Relaxed structures: P4/nmm Ta2Se(001) on I4/mmm TaNi2(001)

8 cells of Ta2Se(001) on 9 of TaNi2(001), with [1-10] along [010]; the film is strained by −1.2% and −1.2% in the plane and +1.4% along its normal. The learned potential PET-MAD placed the film on the substrate, for up to three pairs of terminations. DFT then relaxed up to 6 Å on each side of the interface, with the rest of the substrate held and the rest of the film rigid, and the same atoms of each slab alone.

The interface (54 Ni, 32 Se and 91 Ta atoms), relaxed in r2SCAN+rVV10:
177
Lattice="9.4045 0 0 0 9.4045 0 0 0 43.2" pbc="T T F"
Ni 1.562 1.565 6.734
Ni 4.697 1.565 6.734
Ni 7.832 1.565 6.734
Ni 1.562 4.7 6.734
Ni 4.697 4.7 6.734
Ni 7.832 4.7 6.734
Ni 1.562 7.835 6.734
Ni 4.697 7.835 6.734
Ni 7.832 7.835 6.734
Ta 3.13 3.131 7.96
Ta 6.265 3.131 7.96
Ta 9.4 3.131 7.96
Ta 3.13 6.266 7.96
Ta 6.265 6.266 7.96
Ta 9.4 6.266 7.96
Ta 3.13 9.401 7.96
Ta 6.265 9.401 7.96
Ta 9.4 9.401 7.96
Ni 1.565 1.569 9.312
Ni 4.7 1.569 9.312
Ni 7.835 1.569 9.312
Ni 1.565 4.704 9.312
Ni 4.7 4.704 9.312
Ni 7.835 4.704 9.312
Ni 1.565 7.838 9.312
Ni 4.7 7.838 9.312
Ni 7.835 7.838 9.312
Ni 3.133 0.001 10.578
Ni 6.267 0.001 10.578
Ni 9.402 0.001 10.578
Ni 3.133 3.136 10.578
Ni 6.267 3.136 10.578
Ni 9.402 3.136 10.578
Ni 3.133 6.27 10.578
Ni 6.267 6.27 10.578
Ni 9.402 6.27 10.578
Ta 1.567 1.567 11.884
Ta 4.702 1.567 11.884
Ta 7.837 1.567 11.884
Ta 1.567 4.702 11.884
Ta 4.702 4.702 11.884
Ta 7.837 4.702 11.884
Ta 1.567 7.837 11.884
Ta 4.702 7.837 11.884
Ta 7.837 7.837 11.884
Ni 0.005 0.004 13.206
Ni 6.265 0.004 13.206
Ni 3.135 3.135 13.205
Ni 6.274 3.134 13.206
Ni 9.4 3.135 13.206
Ni 0.003 6.266 13.206
Ni 3.135 6.273 13.205
Ni 6.266 6.266 13.206
Ni 3.135 9.401 13.205
Ni 7.837 1.541 14.479
Ni 1.569 1.571 14.48
Ni 4.7 1.571 14.48
Ni 1.57 4.699 14.48
Ni 4.7 4.698 14.48
Ni 7.836 4.727 14.478
Ni 1.543 7.836 14.478
Ni 4.727 7.837 14.478
Ni 7.837 7.838 14.48
Ta 6.279 3.134 15.731
Ta 9.395 3.135 15.731
Ta 3.135 6.277 15.73
Ta 3.135 9.396 15.729
Ta 0.007 0.005 15.783
Ta 6.263 0.005 15.783
Ta 3.135 3.134 15.769
Ta 0.005 6.264 15.782
Ta 6.264 6.264 15.782
Ni 7.837 7.837 16.963
Ni 1.575 1.575 17.059
Ni 4.693 1.575 17.059
Ni 7.838 1.569 17.078
Ni 1.574 4.695 17.054
Ni 4.696 4.694 17.054
Ni 7.837 4.699 17.08
Ni 1.575 7.835 17.078
Ni 4.694 7.836 17.079
Se 7.834 3.119 19.05
Se 0.778 0.764 19.108
Se 5.486 0.764 19.109
Se 3.132 3.117 19.099
Se 0.778 5.472 19.111
Se 5.486 5.472 19.111
Se 3.132 7.821 19.051
Se 7.834 7.82 19.204
Ta 7.835 0.785 20.326
Ta 7.835 5.452 20.325
Ta 0.799 7.821 20.327
Ta 5.466 7.821 20.326
Ta 3.132 0.763 20.358
Ta 0.777 3.118 20.358
Ta 5.487 3.118 20.358
Ta 3.132 5.472 20.358
Ta 0.781 0.767 22.026
Ta 5.483 0.767 22.026
Ta 3.132 3.118 22.036
Ta 7.835 3.118 22.015
Ta 0.781 5.469 22.026
Ta 5.483 5.469 22.026
Ta 3.132 7.82 22.016
Ta 7.835 7.82 22.04
Ta 3.132 0.767 23.558
Ta 7.835 0.767 23.558
Ta 0.781 3.118 23.558
Ta 5.483 3.118 23.558
Ta 3.132 5.469 23.558
Ta 7.835 5.469 23.558
Ta 0.781 7.82 23.558
Ta 5.483 7.82 23.558
Ta 0.781 0.767 25.206
Ta 5.483 0.767 25.206
Ta 3.132 3.119 25.206
Ta 7.834 3.119 25.206
Ta 0.781 5.47 25.206
Ta 5.483 5.47 25.206
Ta 3.132 7.821 25.206
Ta 7.834 7.821 25.206
Se 3.132 0.766 26.444
Se 7.834 0.766 26.444
Se 0.78 3.117 26.444
Se 5.483 3.117 26.444
Se 3.132 5.468 26.444
Se 7.834 5.468 26.444
Se 0.78 7.819 26.444
Se 5.483 7.819 26.444
Se 0.781 0.767 29.247
Se 5.483 0.767 29.247
Se 3.132 3.118 29.247
Se 7.834 3.118 29.247
Se 0.781 5.469 29.247
Se 5.483 5.469 29.247
Se 3.132 7.82 29.247
Se 7.834 7.82 29.247
Ta 3.133 0.767 30.485
Ta 7.835 0.767 30.485
Ta 0.782 3.119 30.485
Ta 5.484 3.119 30.485
Ta 3.133 5.47 30.485
Ta 7.835 5.47 30.485
Ta 0.782 7.821 30.485
Ta 5.484 7.821 30.485
Ta 0.782 0.767 32.133
Ta 5.484 0.767 32.133
Ta 3.133 3.118 32.133
Ta 7.835 3.118 32.133
Ta 0.782 5.469 32.133
Ta 5.484 5.469 32.133
Ta 3.133 7.821 32.133
Ta 7.835 7.821 32.133
Ta 3.133 0.767 33.665
Ta 7.835 0.767 33.665
Ta 0.782 3.118 33.665
Ta 5.484 3.118 33.665
Ta 3.133 5.469 33.665
Ta 7.835 5.469 33.665
Ta 0.782 7.82 33.665
Ta 5.484 7.82 33.665
Ta 0.778 0.766 35.285
Ta 5.481 0.766 35.285
Ta 3.13 3.117 35.285
Ta 7.832 3.117 35.285
Ta 0.778 5.468 35.285
Ta 5.481 5.468 35.285
Ta 3.13 7.819 35.285
Ta 7.832 7.819 35.285
Se 3.129 0.769 36.517
Se 7.832 0.769 36.517
Se 0.778 3.12 36.517
Se 5.48 3.12 36.517
Se 3.129 5.471 36.517
Se 7.832 5.471 36.517
Se 0.778 7.822 36.517
Se 5.48 7.822 36.517

The strained slab of P4/nmm Ta2Se(001) alone (32 Se and 64 Ta atoms), relaxed in r2SCAN+rVV10:
96
Lattice="9.4045 0 0 0 9.4045 0 0 0 30.72" pbc="T T F"
Se 0.781 0.769 6.676
Se 5.484 0.77 6.676
Se 3.133 3.12 6.676
Se 7.835 3.12 6.676
Se 0.782 5.471 6.676
Se 5.484 5.472 6.676
Se 3.132 7.823 6.676
Se 7.835 7.823 6.676
Ta 3.133 0.77 7.915
Ta 7.834 0.77 7.915
Ta 0.781 3.12 7.916
Ta 5.484 3.121 7.915
Ta 3.133 5.472 7.916
Ta 7.835 5.472 7.915
Ta 0.781 7.823 7.916
Ta 5.483 7.824 7.915
Ta 0.782 0.768 9.544
Ta 5.484 0.768 9.544
Ta 3.133 3.119 9.544
Ta 7.835 3.119 9.543
Ta 0.782 5.47 9.544
Ta 5.484 5.471 9.544
Ta 3.133 7.821 9.544
Ta 7.835 7.821 9.544
Ta 3.134 0.768 11.075
Ta 7.836 0.768 11.075
Ta 0.782 3.119 11.075
Ta 5.485 3.119 11.075
Ta 3.134 5.47 11.075
Ta 7.836 5.47 11.075
Ta 0.782 7.821 11.075
Ta 5.485 7.821 11.075
Ta 0.782 0.768 12.723
Ta 5.484 0.768 12.723
Ta 3.133 3.119 12.723
Ta 7.836 3.119 12.723
Ta 0.782 5.471 12.723
Ta 5.484 5.471 12.723
Ta 3.133 7.822 12.723
Ta 7.836 7.822 12.723
Se 3.133 0.767 13.961
Se 7.835 0.767 13.961
Se 0.782 3.118 13.961
Se 5.484 3.118 13.961
Se 3.133 5.469 13.961
Se 7.835 5.469 13.961
Se 0.782 7.82 13.961
Se 5.484 7.82 13.961
Se 0.782 0.767 16.764
Se 5.484 0.767 16.764
Se 3.133 3.119 16.764
Se 7.835 3.119 16.764
Se 0.782 5.47 16.764
Se 5.484 5.47 16.764
Se 3.133 7.821 16.764
Se 7.835 7.821 16.764
Ta 3.134 0.768 18.002
Ta 7.836 0.768 18.002
Ta 0.783 3.119 18.002
Ta 5.485 3.119 18.002
Ta 3.134 5.471 18.002
Ta 7.836 5.471 18.002
Ta 0.783 7.822 18.002
Ta 5.485 7.822 18.002
Ta 0.783 0.768 19.649
Ta 5.485 0.768 19.649
Ta 3.134 3.119 19.649
Ta 7.836 3.119 19.649
Ta 0.783 5.47 19.649
Ta 5.485 5.47 19.649
Ta 3.134 7.821 19.649
Ta 7.836 7.821 19.649
Ta 3.134 0.768 21.181
Ta 7.837 0.768 21.181
Ta 0.783 3.119 21.181
Ta 5.485 3.119 21.181
Ta 3.134 5.47 21.181
Ta 7.837 5.47 21.181
Ta 0.783 7.821 21.181
Ta 5.485 7.821 21.181
Ta 0.78 0.767 22.802
Ta 5.482 0.767 22.802
Ta 3.131 3.118 22.802
Ta 7.833 3.118 22.802
Ta 0.78 5.469 22.802
Ta 5.482 5.469 22.802
Ta 3.131 7.82 22.802
Ta 7.833 7.82 22.802
Se 3.131 0.769 24.033
Se 7.833 0.769 24.033
Se 0.78 3.121 24.033
Se 5.482 3.121 24.033
Se 3.131 5.472 24.033
Se 7.833 5.472 24.033
Se 0.78 7.823 24.033
Se 5.482 7.823 24.033
